Relaxed point defects in Al2P3S9 (C2)

Each is one defect in a periodic cell, named by the atoms that it adds and removes. Nearby atoms may have rearranged, and its site needn't be the most stable one. Unless it was free, the lattice is the bulk crystal's, which may come from another functional.

One interstitial P atom (Al8P13S36, charge -1), loosely relaxed in r2SCAN+rVV10:
57
Lattice="0 -10.1518 0 6.8437 -5.0759 6.4162 -3.8921 0 12.8645" pbc="T T T"
Al 0.03 -6.529 0.073
P -0.084 -3.142 1.13
S 0.859 -8.256 1.549
S 1.058 -4.82 1.549
S 0.829 -1.459 1.689
S 2.976 -11.51 4.934
S 0.01 -9.935 4.863
S 2.954 -8.2 4.933
S 2.935 -4.759 4.854
S 0.063 -3.335 4.892
S 0.073 -6.505 4.956
P 3.873 -13.232 5.391
P 1.01 -8.301 5.388
Al 6.817 -15.141 6.428
Al -1.818 -10.158 6.459
Al 3.814 -9.86 6.477
Al -1.885 -6.576 6.462
Al 1.116 -4.781 6.474
P 3.95 -13.367 7.543
P 1.065 -8.182 7.547
P -1.99 -3.14 7.697
S -0.965 -8.294 7.941
S -0.815 -4.917 7.922
S 4.882 -11.552 7.972
S 4.83 -8.347 8.034
S 1.955 -6.467 8.02
S 5.015 -4.842 8.003
S -0.797 -1.484 7.988
S 2.022 -9.858 8.073
S 2.038 -3.216 8.083
S 1.332 -11.713 10.93
S -2.218 -9.779 11.237
S 0.883 -8.346 11.182
S 4.082 -6.611 11.283
S 0.999 -4.899 11.254
S -1.861 -3.235 11.334
S 4.091 -13.479 11.362
S 3.906 -9.968 11.446
S -1.891 -6.503 11.504
P 2.036 -3.245 11.704
P -0.963 -8.371 11.945
P 5.01 -8.253 11.95
Al 1.808 -10.022 12.656
Al -0.813 -4.783 12.859
S -0.157 -10.787 13.457
P 2.112 -13.517 13.89
P -0.975 -8.059 14.146
S 3.034 -11.72 14.311
S 3.154 -5.005 14.363
S -0.184 -6.271 14.547
S 2.012 -8.738 14.586
S 0.229 -3.422 14.573
P 0.17 -9.613 15.133
S 2.062 -6.579 17.659
S 2.007 -13.324 17.818
S 1.952 -9.964 17.878
P 3.042 -8.219 18.249

One interstitial P atom (Al8P13S36, charge -3), loosely relaxed in r2SCAN+rVV10:
57
Lattice="0 -10.1518 0 6.8437 -5.0759 6.4162 -3.8921 0 12.8645" pbc="T T T"
P -0.12 -3.204 0.759
S 0.993 -4.893 1.293
S 0.756 -8.419 1.384
S 0.809 -1.575 1.454
S 2.863 -8.401 4.666
S 2.921 -11.59 4.788
S -0.147 -9.939 4.772
S 0.072 -6.525 4.774
S 2.827 -4.805 4.766
S 0.024 -3.266 5.133
P 0.945 -8.334 5.22
P 3.799 -3.151 5.283
Al 3.765 -9.901 6.31
Al 6.694 -5.095 6.321
Al -1.905 -10.085 6.445
Al -1.872 -6.509 6.444
Al 1.05 -4.897 6.479
P 3.891 -13.393 7.443
P 1.079 -8.222 7.381
S 4.862 -11.601 7.837
S -0.948 -8.316 7.844
S 2.179 -6.612 7.783
S 1.964 -9.949 7.882
S 4.854 -8.455 7.867
S -0.697 -5.228 7.853
S 4.892 -4.89 7.945
S 1.993 -3.162 7.987
P -2.332 -3.081 8.016
S -1.214 -1.317 8.154
P 0.862 -4.501 10.61
S 0.713 -8.503 11.015
S -0.985 -3.644 11.121
S 1.199 -11.31 11.198
S -2.184 -10.075 11.292
S -2.07 -6.639 11.318
S 4.127 -6.604 11.332
S 4.05 -13.287 11.352
S 3.886 -9.864 11.503
P 2.002 -13.082 11.631
P -1.135 -8.427 11.733
P 4.964 -8.23 12.221
S 1.166 -5.735 12.252
Al 1.837 -9.761 12.868
Al -0.762 -4.916 13.038
P 1.978 -13.309 13.841
P -1.083 -8.327 13.931
S 2.426 -7.919 14.104
S 2.89 -11.472 14.3
S -0.115 -10.01 14.364
S 3.215 -4.582 14.509
S 0.095 -3.232 14.542
S -0.506 -6.621 14.784
S 1.934 -13.4 17.715
S 1.791 -10.019 17.698
S 1.748 -6.559 17.663
P 2.956 -8.223 17.861
Al 2.879 -11.673 19.163

One interstitial P atom (Al8P13S36, charge +2, atomic moments summing to 0.6 μB), loosely relaxed in r2SCAN+rVV10:
57
Lattice="0 -10.1518 0 6.8437 -5.0759 6.4162 -3.8921 0 12.8645" pbc="T T T"
P -0.108 -3.157 1.125
S 0.871 -8.299 1.501
S 0.985 -4.882 1.545
S 0.836 -1.486 1.68
S 0.023 -9.993 4.784
S 2.903 -4.828 4.84
S 2.914 -8.205 4.865
S -0.06 -6.574 4.886
S 0.134 -3.208 4.936
S 2.883 -11.522 4.964
P 0.979 -8.303 5.341
P 3.846 -3.162 5.376
Al 0.87 -11.604 6.393
Al 3.852 -9.767 6.448
Al 1.062 -4.943 6.412
Al 6.822 -15.175 6.457
Al 6.828 -11.616 6.45
P -2.044 -3.239 7.323
P 3.926 -13.342 7.528
P 0.892 -8.16 7.508
S -0.939 -4.929 7.84
S -1.017 -1.585 7.937
S 4.829 -11.536 7.95
S 1.875 -9.938 7.957
S 1.953 -6.534 7.984
S 1.911 -3.15 7.983
S 4.8 -8.319 8.068
S -1.051 -8.168 8.064
S 4.908 -4.817 8.074
S 0.874 -8.306 11.224
S 0.882 -11.543 11.31
S -2.152 -9.903 11.286
S 3.758 -6.451 11.297
S 0.859 -4.799 11.259
S -1.96 -3.286 11.315
S 3.826 -13.363 11.412
S 3.771 -10.176 11.387
S -1.985 -6.487 11.393
P 4.834 -8.241 11.542
P -1.048 -8.309 11.791
P 1.745 -3.103 11.799
Al 1.786 -9.877 12.841
P 4.45 -4.996 12.759
Al 4.802 -11.671 12.915
Al -0.927 -4.806 12.905
P 1.866 -13.351 13.961
P -0.964 -8.203 13.954
S 2.84 -11.593 14.421
S 2.923 -8.365 14.398
S 2.892 -4.905 14.385
S 0.012 -9.859 14.495
S -0.136 -6.463 14.469
S -0.031 -3.223 14.555
S 1.987 -6.561 17.706
S 1.95 -13.328 17.773
S 1.865 -9.959 17.838
P 2.967 -8.219 18.239

One interstitial P atom (Al8P13S36, charge +4, atomic moments summing to 0.7 μB), loosely relaxed in r2SCAN+rVV10:
57
Lattice="0 -10.1518 0 6.8437 -5.0759 6.4162 -3.8921 0 12.8645" pbc="T T T"
P 0.024 -3.268 1.077
S 0.974 -8.348 1.525
S 1.156 -4.971 1.482
S 1.076 -1.534 1.526
S 3.116 -11.547 4.805
S 2.963 -8.326 4.812
S 2.995 -4.819 4.796
S 0.124 -3.346 4.794
S -0.06 -9.943 4.867
S 0.107 -6.51 4.963
P 3.927 -13.29 5.336
P 1.034 -8.342 5.367
Al 6.746 -15.151 6.415
Al 3.814 -9.914 6.427
Al 1.228 -4.834 6.449
Al -1.829 -10.104 6.458
Al -1.797 -6.597 6.474
P 3.993 -13.389 7.501
P 1.12 -8.224 7.53
P -1.866 -3.198 7.496
S 4.95 -11.576 7.913
S -0.939 -8.333 7.953
S 4.972 -8.348 8.037
S -0.816 -4.908 7.97
S 5.032 -4.881 8.003
S 2.073 -3.218 8.048
S 2.077 -9.895 8.073
S 1.947 -6.483 8.051
S -1.034 -1.513 8.142
S 4.067 -6.561 11.236
S 4.031 -13.351 11.317
S 1.037 -11.603 11.34
S 1.092 -8.286 11.29
S -1.833 -6.609 11.334
S 1.069 -4.88 11.277
S -1.926 -10.039 11.382
S 3.906 -9.959 11.412
S -1.748 -3.287 11.374
P 2.033 -13.36 11.778
P -0.845 -8.342 11.838
P 5.075 -8.195 11.752
Al -0.878 -11.69 12.865
P 2.14 -9.756 12.858
Al -3.868 -6.595 12.879
Al -0.728 -4.99 12.879
P 2.111 -13.368 13.935
P -0.902 -8.233 13.997
S 2.958 -8.317 14.341
S 3.042 -11.563 14.371
S 0.085 -9.991 14.441
S 0.098 -3.203 14.417
S 0.069 -6.58 14.518
S 3.104 -4.824 14.503
S 2.142 -6.61 17.622
S 2.048 -9.995 17.722
S 2.103 -13.388 17.792
P 3.055 -8.276 18.203

One interstitial P atom (Al8P13S36, charge -2, atomic moments summing to 0.6 μB), loosely relaxed in r2SCAN+rVV10:
57
Lattice="0 -10.1518 0 6.8437 -5.0759 6.4162 -3.8921 0 12.8645" pbc="T T T"
P -0.128 -3.196 0.812
S 0.981 -4.902 1.333
S 0.771 -8.417 1.434
S 0.804 -1.566 1.499
S 2.86 -8.347 4.712
S 2.913 -11.57 4.81
S -0.135 -9.916 4.787
S 0.044 -6.494 4.823
S 2.83 -4.794 4.775
S 0.029 -3.269 4.974
P 0.943 -8.308 5.253
P 3.797 -3.133 5.295
Al 3.765 -9.883 6.337
Al -1.913 -10.055 6.417
Al 6.692 -5.093 6.355
Al 1.033 -4.837 6.437
P 1.046 -8.186 7.412
P 3.873 -13.384 7.454
S -0.852 -5.103 7.832
P -2.107 -3.088 7.777
S 4.835 -11.594 7.87
S 1.962 -9.886 7.932
S 4.834 -8.431 7.9
S -0.979 -8.272 7.861
S 2.043 -6.519 7.852
S 4.874 -4.874 7.97
S 1.95 -3.135 7.954
S -1.092 -1.333 8.07
P 0.861 -4.546 10.591
S 0.745 -8.508 11.093
S -0.992 -3.669 11.084
S 1.192 -11.333 11.18
S 4.087 -6.558 11.249
S 4.045 -13.302 11.314
S -2.183 -10.075 11.31
S 3.848 -9.857 11.419
S -2.056 -6.646 11.365
P 1.988 -13.114 11.589
P -1.126 -8.444 11.779
P 4.966 -8.203 11.99
S 1.15 -5.734 12.264
Al 4.904 -11.594 12.807
Al 1.832 -9.818 12.873
Al -0.805 -4.94 13.027
P 1.958 -13.395 13.793
P -1.066 -8.335 13.968
S 2.879 -11.551 14.25
S 2.667 -8.18 14.332
S -0.067 -10.005 14.408
S 3.211 -4.657 14.473
S 0.089 -3.262 14.519
S -0.406 -6.641 14.77
S 1.936 -13.394 17.739
S 1.79 -10.015 17.733
S 1.769 -6.56 17.686
P 2.961 -8.229 17.92
Al 2.868 -11.67 19.198

One interstitial S atom (Al8P12S37, charge +2), loosely relaxed in r2SCAN+rVV10:
57
Lattice="0 -10.1518 0 6.8437 -5.0759 6.4162 -3.8921 0 12.8645" pbc="T T T"
P -0.103 -3.284 1.055
S 0.94 -8.43 1.468
S 1.029 -4.985 1.482
S 0.885 -1.592 1.56
S 2.989 -11.673 4.837
S 2.85 -8.38 4.808
S 2.916 -4.926 4.828
S 0.077 -3.325 4.85
S -0.17 -9.946 4.852
S 0.004 -6.538 4.938
P 0.934 -8.355 5.362
P 3.839 -3.243 5.357
Al 3.727 -9.968 6.427
Al -1.918 -6.572 6.445
Al 1.109 -4.869 6.438
Al 6.808 -11.749 6.451
Al -1.868 -10.165 6.495
Al 6.566 -5.197 6.524
P 3.898 -13.447 7.526
P 1.024 -8.244 7.52
P -1.921 -3.19 7.551
S 4.854 -11.65 7.935
S -1.036 -8.333 7.923
S -0.865 -4.938 7.946
S 1.956 -9.937 8.048
S 4.827 -8.426 7.997
S 1.888 -6.528 8.038
S 1.975 -3.258 8.043
S 4.913 -4.928 8.104
S -0.952 -1.533 8.104
S -1.876 -10.035 11.071
S -2.055 -3.711 11.11
S 1.138 -11.431 11.246
S 0.883 -4.83 11.18
S 3.885 -13.324 11.26
S 1.063 -8.296 11.314
S -1.93 -6.654 11.312
S 4.007 -6.594 11.286
S 3.877 -9.966 11.437
P 1.912 -3.243 11.741
P -0.856 -8.321 11.807
P 5.012 -8.246 11.8
S -0.75 -11.335 12.197
Al -0.914 -4.891 12.857
Al 1.992 -9.745 13.036
P 1.979 -13.409 13.91
P -0.902 -8.257 13.997
S 2.938 -11.614 14.352
S -0.087 -6.473 14.402
S 3.033 -4.877 14.395
S 0.034 -3.233 14.414
S 3.001 -8.313 14.532
S 0.222 -9.729 14.727
S 2.077 -6.679 17.606
S 1.792 -10.11 17.825
S 2.036 -13.529 17.864
P 2.93 -8.414 18.165

One interstitial S atom (Al8P12S37, charge +4), loosely relaxed in r2SCAN+rVV10:
57
Lattice="0 -10.1518 0 6.8437 -5.0759 6.4162 -3.8921 0 12.8645" pbc="T T T"
Al 0.018 -6.598 0.028
P 0.025 -3.268 1.087
S 0.955 -8.339 1.532
S 1.154 -4.972 1.489
S 1.084 -1.54 1.527
S 3.115 -11.554 4.812
S 2.966 -8.315 4.827
S 2.999 -4.825 4.787
S 0.138 -3.35 4.771
S -0.053 -9.94 4.86
S 0.095 -6.511 4.978
P 3.929 -13.297 5.337
P 1.037 -8.345 5.371
Al 6.753 -15.155 6.424
Al -1.839 -10.083 6.436
Al 3.816 -9.918 6.425
Al 1.247 -4.856 6.44
Al -1.812 -6.625 6.48
P 3.99 -13.403 7.501
P 1.119 -8.236 7.534
P -1.836 -3.188 7.462
S 4.94 -11.587 7.92
S 4.97 -8.36 8.041
S -0.935 -8.347 7.955
S -0.833 -4.903 7.962
S 5.027 -4.895 8.002
S 2.067 -3.235 8.04
S 2.082 -9.903 8.075
S 1.932 -6.489 8.063
S -1.027 -1.508 8.119
S 4.072 -6.555 11.212
S 4.016 -13.347 11.309
S 1.001 -11.645 11.282
S 1.089 -8.205 11.279
S -1.834 -6.607 11.341
S 1.08 -4.908 11.306
S -1.911 -10.039 11.382
S 3.904 -9.939 11.394
S -1.753 -3.29 11.386
P 5.093 -8.18 11.715
P 2.008 -13.353 11.773
P -0.851 -8.337 11.855
Al -0.845 -11.683 12.866
S 2.16 -9.68 12.862
Al -0.724 -4.986 12.891
P 2.124 -13.362 13.931
P -0.916 -8.249 14.015
S 2.948 -8.246 14.272
S 3.096 -11.598 14.413
S 0.115 -3.196 14.43
S 0.03 -9.999 14.504
S 0.054 -6.59 14.531
S 3.105 -4.834 14.494
S 2.151 -6.613 17.629
S 2.04 -10 17.735
S 2.105 -13.392 17.8
P 3.056 -8.284 18.213

One interstitial S atom (Al8P12S37, charge -2), loosely relaxed in r2SCAN+rVV10:
57
Lattice="0 -10.1518 0 6.8437 -5.0759 6.4162 -3.8921 0 12.8645" pbc="T T T"
Al 0.002 -0.024 0.003
Al 0.034 -6.653 0.076
P -0.053 -3.228 0.804
S 1.087 -4.902 1.391
S 0.949 -8.4 1.46
S 0.914 -1.608 1.505
S 2.954 -8.472 4.698
S -0.063 -10.03 4.774
S 0.131 -6.624 4.81
S 2.956 -4.897 4.846
S 2.945 -11.688 4.938
S 0.08 -3.384 5.016
P 1.031 -8.431 5.249
P 3.878 -3.222 5.417
Al -1.841 -10.163 6.415
Al 3.821 -9.978 6.438
Al -1.802 -6.602 6.42
Al 1.157 -4.95 6.471
P 1.129 -8.309 7.415
P 3.966 -13.491 7.581
S -0.923 -8.379 7.835
S -0.627 -5.258 7.844
S 4.91 -8.451 7.912
S 2.178 -6.688 7.853
P -2 -3.211 7.932
S 4.897 -11.685 8.008
S 2.004 -10.021 7.969
S 5.05 -4.949 8.044
S 2.056 -3.364 8.141
S -0.993 -1.409 8.056
S 0.891 -8.377 11.049
S 1.13 -11.634 11.179
S -2.099 -9.933 11.209
S 4.026 -13.445 11.343
S -1.94 -6.527 11.321
S 1.024 -4.892 11.292
S -1.821 -3.297 11.254
S 4.076 -6.703 11.374
S 3.932 -9.992 11.465
P -1.011 -8.339 11.671
P 1.989 -13.345 11.753
P 5.043 -8.325 12.122
Al 1.845 -9.905 12.712
Al -0.855 -4.814 12.817
P -0.928 -8.281 13.839
P 2.05 -13.387 13.915
S 2.54 -7.937 13.994
S -0.073 -10.062 14.181
S 2.977 -11.569 14.277
S -0.198 -6.531 14.469
S 3.17 -4.781 14.457
S 0.122 -3.281 14.468
S 2.24 -8.938 15.816
S 2.046 -6.495 17.672
S 2.025 -13.455 17.849
P 2.982 -8.309 17.816
S 1.869 -10.254 17.978

One interstitial S atom (Al8P12S37, charge -4), loosely relaxed in r2SCAN+rVV10:
57
Lattice="0 -10.1518 0 6.8437 -5.0759 6.4162 -3.8921 0 12.8645" pbc="T T T"
P -0.124 -3.192 0.589
S 1.002 -4.835 1.277
S 0.904 -1.611 1.357
S 0.955 -8.314 1.55
S 3.155 -12.225 3.677
S 0.055 -3.497 4.775
S 0.141 -10.067 4.917
S 2.993 -8.401 4.912
S 0.177 -6.553 5.027
S 2.972 -5.006 5.085
P 1.085 -8.393 5.446
P 3.84 -3.193 5.368
S 2.419 -11.738 5.638
Al -1.88 -10.088 6.312
Al -1.891 -6.69 6.379
Al 6.825 -15.179 6.45
Al 6.737 -11.704 6.487
Al 1.163 -4.912 6.526
Al 3.85 -10.017 6.591
P -1.994 -3.227 7.416
P 4.004 -13.524 7.606
P 1.059 -8.277 7.626
S 4.892 -8.369 7.873
S -0.915 -4.959 7.871
S -1.007 -1.571 7.938
S -0.953 -8.375 8.03
S 1.891 -6.543 8.147
S 4.863 -11.721 8.172
S 2.031 -9.906 8.247
S 5.109 -4.933 8.158
S 2.056 -3.399 8.165
S 4.092 -6.658 11.091
S -1.884 -3.202 11.146
S 0.762 -4.827 11.165
P 1.774 -2.992 11.224
S 3.836 -10.053 11.303
S -2.107 -9.816 11.255
S 0.939 -8.167 11.306
S 4.451 -13.423 11.394
S -2.038 -6.508 11.351
S 0.624 -11.393 11.472
P 4.972 -8.353 11.666
P -1.011 -8.246 11.779
Al -0.961 -4.726 12.677
Al 1.8 -9.928 12.77
P 2.035 -13.423 13.431
P -0.919 -8.136 13.946
S 3.063 -4.883 14.109
S 2.928 -11.653 14.151
S 2.929 -8.398 14.332
S 0.178 -3.297 14.254
S -0.14 -6.377 14.417
S 0.093 -9.756 14.522
P 2.872 -8.187 17.615
S 2.096 -6.267 17.61
S 2.032 -13.471 17.931
S 1.581 -10.495 17.993

One interstitial S atom (Al8P12S37, charge +3, atomic moments summing to 0.7 μB), loosely relaxed in r2SCAN+rVV10:
57
Lattice="0 -10.1518 0 6.8437 -5.0759 6.4162 -3.8921 0 12.8645" pbc="T T T"
P 0.03 -3.258 1.099
S 0.968 -8.323 1.479
S 1.146 -4.96 1.496
S 1.09 -1.535 1.537
S 3.102 -11.551 4.814
S 2.947 -8.311 4.821
S 2.99 -4.83 4.792
S 0.162 -3.351 4.806
S -0.067 -9.94 4.866
S 0.067 -6.517 5.006
P 3.919 -13.297 5.334
P 1.023 -8.346 5.373
Al 6.779 -15.134 6.413
Al 3.829 -9.901 6.416
Al -1.855 -10.091 6.454
Al -1.853 -6.651 6.539
Al 1.244 -4.871 6.451
P 3.997 -13.405 7.498
P 1.123 -8.248 7.533
P -1.772 -3.175 7.522
S 4.943 -11.585 7.912
S -0.928 -8.36 7.958
S 1.962 -6.505 8.045
S -0.81 -4.917 8.003
S 5.04 -4.892 7.994
S 2.103 -9.911 8.061
S 4.973 -8.36 8.061
S 2.081 -3.252 8.055
S -0.933 -1.495 8.129
S 0.867 -8.168 10.905
S 4.083 -6.577 11.238
S 4.008 -13.346 11.335
S 1.035 -11.622 11.322
S 1.083 -4.902 11.3
S -1.974 -10.042 11.376
S -1.962 -6.551 11.375
S -1.766 -3.257 11.389
S 3.914 -9.925 11.466
P -0.89 -8.298 11.717
P 1.998 -13.346 11.809
P 5.124 -8.176 11.767
Al -0.813 -11.64 12.87
S 2.318 -9.583 12.908
Al -3.873 -6.596 12.879
Al -0.729 -4.984 12.868
P -0.898 -8.264 13.902
P 2.151 -13.414 13.971
S 3.028 -8.22 14.341
S 0.068 -6.61 14.447
S 3.072 -4.964 14.433
S 0.12 -3.221 14.425
S 0.003 -9.989 14.477
S 3.15 -11.759 14.568
S 2.009 -9.973 17.744
S 2.099 -6.612 17.66
S 2.076 -13.39 17.779
P 3.042 -8.264 18.225

One interstitial S atom (Al8P12S37, charge +1, atomic moments summing to 0.7 μB), relaxed in r2SCAN+rVV10:
57
Lattice="0 -10.1518 0 6.8437 -5.0759 6.4162 -3.8921 0 12.8645" pbc="T T T"
Al 0.025 -6.687 0.04
P -0.138 -3.359 1.187
S 1.005 -8.412 1.423
S 1.055 -5.036 1.507
S 0.735 -1.713 1.882
S 3.072 -11.693 4.842
S 2.89 -8.465 4.8
S 2.962 -4.941 4.848
S -0.125 -10.006 4.868
S 0.075 -6.58 4.938
S 0.125 -3.389 4.882
P 0.972 -8.414 5.352
P 3.914 -3.271 5.383
Al -1.907 -6.61 6.406
Al -1.931 -0.009 6.434
Al 3.746 -10.034 6.453
Al 1.138 -4.91 6.462
Al 6.602 -5.291 6.558
P 3.927 -13.482 7.549
P 1.049 -8.291 7.51
P -1.945 -3.232 7.527
S 4.881 -11.691 7.947
S -1.007 -8.334 7.884
S -0.863 -4.97 7.932
S 1.934 -10.001 8.048
S 1.923 -6.575 8.025
S 4.773 -8.558 8.062
S 2.003 -3.293 8.059
S -0.997 -1.561 8.067
S 4.963 -4.94 8.151
S -1.877 -9.555 10.646
S 4.085 -6.651 11.206
S 0.902 -4.718 11.199
S 3.975 -13.416 11.342
S 1.123 -11.492 11.28
S 1.204 -8.152 11.287
S -1.998 -3.289 11.318
S 3.915 -10.018 11.368
S -1.836 -6.415 11.35
P -0.732 -8.139 11.662
P 1.94 -13.255 11.757
P 5.04 -8.309 11.782
S -1.987 -10.842 12.233
Al 1.965 -9.885 12.876
Al -0.804 -4.8 12.909
P 2.004 -13.422 13.915
P -0.861 -8.254 13.864
S 3.016 -4.945 14.34
S 2.98 -11.643 14.367
S -0.043 -6.514 14.409
S 0.163 -9.853 14.477
S 2.977 -8.42 14.476
S 0.078 -3.229 14.486
S 1.921 -10.13 17.817
S 1.8 -6.772 17.775
S 2.085 -13.561 17.88
P 2.88 -8.367 18.291

One interstitial S atom (Al8P12S37, charge -1, atomic moments summing to 0.6 μB), loosely relaxed in r2SCAN+rVV10:
57
Lattice="0 -10.1518 0 6.8437 -5.0759 6.4162 -3.8921 0 12.8645" pbc="T T T"
Al 0.003 -0.028 0.012
Al 0.04 -6.656 0.085
P -0.039 -3.225 0.832
S 1.1 -4.913 1.4
S 0.968 -8.393 1.482
S 0.929 -1.603 1.52
S -0.059 -10.018 4.826
S 2.944 -8.432 4.754
S 0.103 -6.601 4.882
S 2.954 -4.887 4.859
S 0.087 -3.39 4.906
S 2.939 -11.672 4.961
P 1.027 -8.414 5.304
P 3.883 -3.208 5.423
Al -1.862 -10.155 6.425
Al -1.856 -6.614 6.401
Al 3.817 -9.971 6.473
Al 1.156 -4.899 6.455
P 1.1 -8.285 7.468
P 3.975 -13.487 7.584
P -1.93 -3.22 7.712
S -0.951 -8.357 7.873
S 4.915 -8.438 7.933
S 2.046 -6.604 7.942
S -0.744 -5.113 7.877
S 4.895 -11.679 8.021
S 2.007 -9.973 8.032
S -0.949 -1.476 8.043
S 5.054 -4.942 8.056
S 2.049 -3.346 8.12
S 0.901 -8.38 11.087
S 1.12 -11.655 11.157
S -2.1 -9.948 11.208
S -1.818 -3.323 11.235
S 4.025 -13.455 11.331
S 4.055 -6.677 11.312
S -1.936 -6.538 11.32
S 1.025 -4.908 11.264
S 3.908 -10.004 11.405
P -1.017 -8.353 11.68
P 1.982 -3.213 11.732
P 5.037 -8.318 11.933
Al 1.81 -9.949 12.688
Al -0.846 -4.833 12.809
P -0.913 -8.292 13.841
P 2.041 -13.411 13.893
S 2.671 -8.009 14.053
S -0.058 -10.07 14.195
S 2.973 -11.587 14.253
S -0.093 -6.562 14.422
S 3.151 -4.817 14.435
S 0.125 -3.293 14.463
S 2.31 -9.009 15.85
S 2.045 -6.513 17.682
P 2.992 -8.315 17.848
S 2.029 -13.45 17.854
S 1.86 -10.244 18.006

One interstitial S atom (Al8P12S37, charge -3, atomic moments summing to 0.6 μB), loosely relaxed in r2SCAN+rVV10:
57
Lattice="0 -10.1518 0 6.8437 -5.0759 6.4162 -3.8921 0 12.8645" pbc="T T T"
Al 0.019 -10.149 0.096
P -0.059 -3.215 0.789
S 1.072 -4.893 1.374
S 0.965 -8.356 1.47
S 0.886 -1.612 1.588
S 2.965 -8.499 4.697
S -0.05 -10.051 4.79
S 0.133 -6.655 4.814
S 2.978 -4.945 4.897
S 2.847 -11.765 5.013
S 0.108 -3.427 4.975
P 1.051 -8.451 5.257
P 3.873 -3.249 5.463
Al -1.847 -10.199 6.415
Al 3.858 -10.041 6.413
Al -1.801 -6.616 6.418
Al 6.816 -11.71 6.473
Al 1.166 -4.974 6.47
P 1.137 -8.339 7.422
P 3.958 -13.509 7.63
S -0.922 -8.405 7.828
S -0.629 -5.251 7.829
S 4.902 -8.484 7.893
S 2.169 -6.713 7.877
P -2.084 -3.261 7.857
S 2.011 -10.048 7.968
S 4.87 -11.712 8.08
S 5.048 -4.952 8.118
S -1.054 -1.469 8.06
S 2.036 -3.408 8.162
S 0.867 -8.389 10.978
S 1.156 -11.642 11.16
S -2.131 -9.881 11.231
S 4.143 -6.718 11.291
S -1.951 -6.484 11.316
S 1.052 -4.908 11.324
S -1.733 -3.162 11.316
S 4.034 -13.463 11.353
S 3.956 -10.032 11.412
P -1.013 -8.297 11.652
P 2 -13.353 11.769
P 5.067 -8.362 12.058
Al 1.844 -9.903 12.677
Al -0.878 -4.771 12.798
P -0.913 -8.247 13.825
S 2.505 -7.932 13.781
P 2.056 -13.363 13.933
S -0.067 -10.031 14.17
S 2.984 -11.536 14.283
S -0.192 -6.49 14.45
S 3.167 -4.776 14.462
S 0.135 -3.253 14.496
S 2.286 -8.713 15.751
P 3.037 -8.195 17.808
S 2.086 -6.383 17.753
S 2.018 -13.475 17.902
S 1.787 -10.388 17.947

One interstitial S atom (Al8P12S37, charge -5, atomic moments summing to 0.7 μB), loosely relaxed in r2SCAN+rVV10:
57
Lattice="0 -10.1518 0 6.8437 -5.0759 6.4162 -3.8921 0 12.8645" pbc="T T T"
P -0.128 -3.311 0.596
S 0.986 -4.951 1.273
S 0.887 -1.713 1.302
S 1.006 -8.434 1.594
S 2.534 -11.719 3.786
S 0.019 -3.429 4.73
S 0.012 -9.907 4.889
S 2.951 -4.741 4.932
S 2.974 -8.329 4.972
S 0.192 -6.466 5.04
S 5.323 -10.706 5.099
P 3.895 -13.012 5.231
P 1.061 -8.316 5.47
S 2.198 -11.63 5.801
Al -1.912 -9.986 6.326
Al 6.747 -11.866 6.446
Al -1.871 -6.582 6.42
Al 1.249 -4.8 6.449
Al 3.762 -10.057 6.613
P 4.068 -13.509 7.448
P -1.976 -3.162 7.428
P 1.054 -8.199 7.652
S 4.885 -8.431 7.856
S -0.864 -4.871 7.864
S -1 -1.494 7.937
S -0.967 -8.278 8.048
S 5.115 -4.973 8.026
S 1.906 -6.457 8.103
S 2.15 -3.398 8.15
S 4.93 -11.756 8.164
S 2.012 -9.784 8.368
S 4.06 -6.575 11.121
S -1.866 -3.298 11.164
P 1.852 -3.188 11.22
S 0.878 -11.465 11.307
S -1.888 -10.016 11.321
S 3.85 -9.992 11.324
S 0.964 -8.205 11.336
S 0.744 -4.988 11.255
S 4.39 -13.265 11.419
S -2.021 -6.604 11.377
P 4.964 -8.271 11.677
P -0.981 -8.34 11.818
Al -0.941 -4.812 12.746
Al 1.831 -9.96 12.762
P 2 -13.447 13.452
P -0.897 -8.211 13.984
S 2.911 -11.655 14.152
S 3.077 -4.863 14.161
S 0.152 -3.294 14.273
S 2.954 -8.399 14.359
S 0.173 -9.822 14.502
S -0.128 -6.449 14.477
S 2.091 -6.492 17.513
P 2.894 -8.382 17.653
S 2.218 -13.628 17.926
Al 2.935 -5.17 19.208

Al in place of one P atom (Al9P11S36, charge +2), loosely relaxed in r2SCAN+rVV10:
56
Lattice="0 -10.1518 0 6.8437 -5.0759 6.4162 -3.8921 0 12.8645" pbc="T T T"
Al 0.096 -6.644 0.134
S 0.196 -2.115 1.175
S 0.897 -8.591 1.443
S 1.11 -5.323 1.725
Al -0.365 -3.882 2.47
S 3.002 -11.501 4.725
S 2.87 -4.752 4.711
S -0.051 -3.295 4.674
S 2.911 -8.263 4.805
S -0.028 -9.991 5.001
S 0.036 -6.557 5.022
P 3.857 -13.234 5.242
P 1.019 -8.354 5.428
Al 3.897 -9.94 6.201
Al 1.173 -4.84 6.401
Al -1.952 -10.114 6.466
Al -1.955 -6.604 6.481
P 3.902 -13.402 7.403
P -2.02 -3.203 7.477
P 1.077 -8.084 7.597
S -0.865 -4.9 7.831
S 4.955 -4.908 7.778
S 4.865 -11.635 7.869
S 1.971 -3.166 7.927
S -1.026 -1.56 8.021
S -0.899 -8.381 8.076
S 4.339 -8.415 8.059
S 1.883 -6.346 8.086
S 2.472 -9.614 8.219
S -2.058 -9.957 11.186
S 0.949 -8.371 11.247
S 3.929 -6.549 11.199
S 1.101 -11.615 11.268
S 3.827 -10.005 11.324
S 0.976 -4.867 11.326
S 4.006 -13.407 11.412
S -1.908 -6.536 11.439
S -1.795 -3.294 11.561
P 4.81 -8.241 11.721
P -0.983 -8.374 11.769
P 1.931 -3.191 11.82
Al 1.808 -9.958 12.866
Al -0.809 -4.922 13.034
P -0.924 -8.375 13.932
P 2.029 -13.433 13.983
S 2.97 -11.609 14.378
S 0.011 -10.069 14.424
S 2.91 -8.41 14.406
S 0.017 -6.69 14.46
S 3.141 -4.871 14.471
S 0.131 -3.338 14.607
S 2.163 -6.62 17.513
S 2.003 -13.243 17.671
S 2.112 -9.834 18.09
P 3.159 -8.047 18.517
Al 2.847 -15.038 18.97
